Relaxed structures: R-3 CaSnO3(10-14) on P42/mnm SnO2(100)

1 cell of CaSnO3(10-14) on 3 of SnO2(100), with [1-210] along [01-1]; the film is strained by +4.9% and −2.7% in the plane and −0.6% along its normal. The learned potential PET-MAD placed the film on the substrate, for up to three pairs of terminations. DFT then relaxed up to 6 Å on each side of the interface, with the rest of the substrate held and the rest of the film rigid, and the same atoms of each slab alone.

The interface (14 Ca, 90 O and 38 Sn atoms), relaxed in r2SCAN+rVV10:
142
Lattice="3.2048 4.7519 0 -6.4097 4.7519 0 0 0 53.76" pbc="T T F"
O -0.001 1.725 7.129
O -3.206 6.477 7.129
O -0.001 6.477 7.129
Sn -1.603 2.321 8.163
Sn -4.808 7.073 8.163
Sn -1.603 7.073 8.163
O -3.205 3.425 9.022
O 0 3.425 9.022
O -3.205 8.177 9.022
O -4.809 5.725 9.68
O -1.604 5.725 9.68
O 1.601 5.725 9.68
Sn -0.001 0.005 10.565
Sn -3.206 4.757 10.565
Sn -0.001 4.757 10.565
O -4.809 3.822 11.473
O -1.604 3.822 11.473
O 1.601 3.822 11.473
O 0 1.451 12.024
O -3.205 6.203 12.024
O 0 6.203 12.024
Sn -1.602 2.376 12.937
Sn 1.602 2.376 12.937
Sn -1.602 7.128 12.937
O -3.205 3.299 13.86
O 0 3.3 13.86
O -3.205 8.052 13.86
O -4.807 5.676 14.389
O -1.602 5.676 14.389
O 1.602 5.676 14.389
Sn 0 0 15.313
Sn -3.205 4.752 15.313
Sn 0 4.752 15.313
O -4.807 3.828 16.236
O -1.602 3.828 16.236
O 1.602 3.828 16.236
O 0 1.452 16.765
O -3.205 6.204 16.765
O 0 6.204 16.765
Sn -1.602 2.376 17.689
Sn 1.602 2.376 17.689
Sn -1.602 7.128 17.689
O -3.205 3.299 18.612
O 0 3.3 18.612
O -3.205 8.052 18.612
O -4.807 5.676 19.141
O -1.602 5.676 19.141
O 1.602 5.676 19.141
Sn 0 0 20.065
Sn -3.205 4.752 20.065
Sn 0 4.752 20.065
O -4.812 3.808 20.953
O -1.598 3.809 20.976
O 1.603 3.842 20.983
O 0.031 1.446 21.546
O -3.225 6.195 21.539
O -0.011 6.17 21.525
Sn -1.591 2.337 22.428
Sn -1.622 7.116 22.413
Sn 1.61 2.45 22.465
O -3.207 3.32 23.215
O -3.177 8.153 23.321
O -0.023 3.327 23.388
O 1.557 5.714 23.946
O -4.737 5.799 23.94
O -1.624 5.794 24
Sn -3.214 4.644 24.68
Sn 0.054 0.086 24.822
Sn -0.042 4.731 24.912
O -1.736 3.838 25.716
O -4.747 3.885 25.711
O 1.684 3.874 25.796
O -0.026 1.398 26.388
O -0.09 5.697 26.774
Sn 1.68 5.01 27.544
Ca -1.65 7.38 27.622
Ca -1.551 3.892 27.958
O -3.376 5.895 28.184
Sn -5.388 6.257 28.194
O -2.939 9.06 28.318
O 0.84 3.538 28.652
O -1.077 1.786 28.758
O -3.457 3.333 29.369
O -1.246 5.088 30.03
Sn -3.301 5.275 30.322
O -5.183 5.982 30.257
Ca 2.772 4.349 30.622
Ca -0.338 2.967 30.683
Sn -0.553 6.837 30.986
O -2.608 7.076 31.152
O -1.864 1.437 31.332
O -3.573 4.013 31.94
O 1.06 3.561 32.33
O -0.695 6.083 32.982
O 0.103 0.503 33.069
Sn 1.236 5.494 33.291
Ca -2.119 7.954 33.486
Ca -2.273 4.574 33.743
Sn 0.784 2.283 33.938
O -1.289 2.523 34.161
O -3.695 6.445 34.248
O 0.96 4.216 34.9
O -4.021 3.764 35.289
O 0.633 1.534 35.941
O -1.773 5.458 36.029
Sn -3.845 5.697 36.251
Ca -0.79 3.405 36.445
Ca 2.26 4.778 36.702
Sn -1.092 7.238 36.898
O -3.166 7.479 37.12
O -2.366 1.896 37.207
O -4.121 4.419 37.859
O 0.512 3.967 38.248
O -1.243 6.489 38.901
O -0.444 0.909 38.988
Sn 0.688 5.9 39.21
Ca -2.667 8.36 39.404
Ca -2.821 4.981 39.661
Sn 0.236 2.689 39.857
O -1.837 2.93 40.079
O -4.243 6.851 40.167
O 0.412 4.622 40.818
O -4.569 4.17 41.208
O 0.091 1.95 41.849
O -2.33 5.883 41.97
Sn -4.396 6.113 42.18
Ca -1.352 3.827 42.353
Ca 1.694 5.231 42.575
Sn -1.638 7.668 42.834
O -3.713 7.919 43.023
O -2.926 2.326 43.121
O -4.649 4.836 43.802
O 0.034 4.404 44.029
O -0.958 1.339 44.874
O -1.81 6.965 44.877
Sn 0.169 6.32 45.135
Ca -3.443 8.722 45.223
Ca -3.316 5.418 45.574
Sn -0.276 3.182 45.658
O -2.353 3.344 45.901
O 1.551 2.409 46.018
O -0.124 4.994 46.609

The strained slab of R-3 CaSnO3(10-14) alone (14 Ca, 42 O and 14 Sn atoms), relaxed in r2SCAN+rVV10:
70
Lattice="3.2048 4.7519 0 -6.4097 4.7519 0 0 0 33.6" pbc="T T F"
O 1.585 3.193 6.777
O -0.072 5.773 7.37
O -5.801 4.84 7.478
Sn 1.746 4.997 7.732
Ca -1.623 7.521 7.798
Ca -1.494 4.21 8.153
Sn -5.115 6.613 8.245
O -0.78 2.088 8.51
O -3.131 5.971 8.494
O 1.441 3.782 9.354
O -3.499 3.346 9.575
O -5.211 5.857 10.254
O -1.225 5.017 10.353
Sn -3.298 5.265 10.538
Ca -0.225 2.954 10.807
Ca 2.825 4.36 11.031
Sn -0.544 6.823 11.198
O -2.609 7.05 11.399
O -1.828 1.484 11.527
O -3.573 4.015 12.166
O 1.06 3.563 12.556
O -0.695 6.085 13.208
O 0.104 0.505 13.295
Sn 1.236 5.496 13.517
Ca -2.119 7.956 13.712
Ca -2.273 4.577 13.969
Sn 0.784 2.285 14.164
O -1.289 2.526 14.386
O -3.695 6.447 14.474
O 0.96 4.218 15.125
O -4.021 3.766 15.515
O 0.633 1.536 16.167
O -1.773 5.46 16.254
Sn -3.845 5.699 16.477
Ca -0.79 3.407 16.671
Ca 2.26 4.78 16.928
Sn -1.092 7.24 17.123
O -3.165 7.481 17.346
O -2.366 1.898 17.433
O -4.121 4.421 18.084
O 0.513 3.969 18.474
O -1.243 6.491 19.126
O -0.444 0.911 19.214
Sn 0.688 5.902 19.436
Ca -2.667 8.362 19.63
Ca -2.821 4.983 19.887
Sn 0.236 2.691 20.083
O -1.837 2.932 20.305
O -4.243 6.853 20.392
O 0.412 4.624 21.044
O -4.569 4.172 21.433
O 0.091 1.952 22.074
O -2.33 5.885 22.195
Sn -4.396 6.115 22.406
Ca -1.351 3.829 22.579
Ca 1.694 5.233 22.8
Sn -1.638 7.67 23.059
O -3.713 7.921 23.249
O -2.926 2.329 23.347
O -4.649 4.838 24.028
O 0.034 4.407 24.254
O -0.958 1.341 25.099
O -1.81 6.967 25.102
Sn 0.17 6.322 25.361
Ca -3.443 8.724 25.448
Ca -3.316 5.42 25.8
Sn -0.276 3.185 25.883
O -2.353 3.346 26.127
O 1.551 2.411 26.244
O -0.124 4.996 26.835
